Relaxed crystal structures

MnRhO4 (Cmmm), relaxed in r2SCAN:
{"group": "Cmmm", "cell": {"a": 6.3, "b": 6.29, "c": 2.972}, "sites": [["Mn", "2a", 0, 0, 0], ["Rh", "2c", 0.5, 0, 0.5], ["O", "4h", 0.1879, 0, 0.5], ["O", "4i", 0, 0.2984, 0]]}

Ni2MnRhO6 (R3), relaxed in r2SCAN:
{"group": "R3", "cell": {"a": 4.961, "c": 13.513}, "sites": [["Ni", "3a", 0, 0, 0.354], ["Ni", "3a", 0, 0, 0.6457], ["Mn", "3a", 0, 0, 0.1557], ["Rh", "3a", 0, 0, 0.8457], ["O", "9b", 0.2955, -0.0017, 0.2487], ["O", "9b", 0.6752, 0.9829, 0.7528]]}

Co2MnO4 (Imma), relaxed in r2SCAN:
{"group": "Imma", "cell": {"a": 5.779, "b": 5.805, "c": 8.435}, "sites": [["Mn", "4a", 0, 0, 0], ["Co", "4d", 0.25, 0.25, 0.75], ["Co", "4e", 0, 0.25, 0.3656], ["O", "8h", 0, -0.0114, 0.2272], ["O", "8i", 0.2246, 0.25, 0.0012]]}

CoMnO3 (C2/m), relaxed in r2SCAN:
{"group": "C2/m", "cell": {"a": 11.971, "b": 2.971, "c": 5.932, "beta": 104.91}, "sites": [["Co", "4i", 0.0971, 0, 0.8055], ["Mn", "4i", 0.3432, 0, 0.6766], ["O", "4i", 0.1675, 0, 0.1253], ["O", "4i", 0.502, 0, 0.2565], ["O", "4i", 0.8273, 0, 0.4441]]}

MnRhRuO6 (P42nm), relaxed in r2SCAN:
{"group": "P4_2nm", "cell": {"a": 4.465, "c": 9.045}, "sites": [["Rh", "2a", 0, 0, 0], ["Mn", "2a", 0, 0, 0.3333], ["Ru", "2a", 0, 0, 0.665], ["O", "4c", 0.31, 0.31, 0.9956], ["O", "4c", 0.3007, 0.3007, 0.3315], ["O", "4c", 0.3041, 0.3041, 0.6729]]}

CoMnO3 (C2/m), relaxed in PBE+U:
{"group": "C2/m", "cell": {"a": 12.336, "b": 3.041, "c": 5.979, "beta": 104.31}, "sites": [["Co", "4i", 0.0912, 0, 0.8039], ["Mn", "4i", 0.3412, 0, 0.675], ["O", "4i", 0.1692, 0, 0.1273], ["O", "4i", 0.506, 0, 0.2615], ["O", "4i", 0.825, 0, 0.4429]]}

CoMnO3 (R-3), relaxed in PBE+U:
{"group": "R-3", "cell": {"a": 5.02, "c": 13.93}, "sites": [["Co", "6c", 0, 0, 0.3636], ["Mn", "6c", 0, 0, 0.1584], ["O", "18f", 0.3158, 0.024, 0.2444]]}
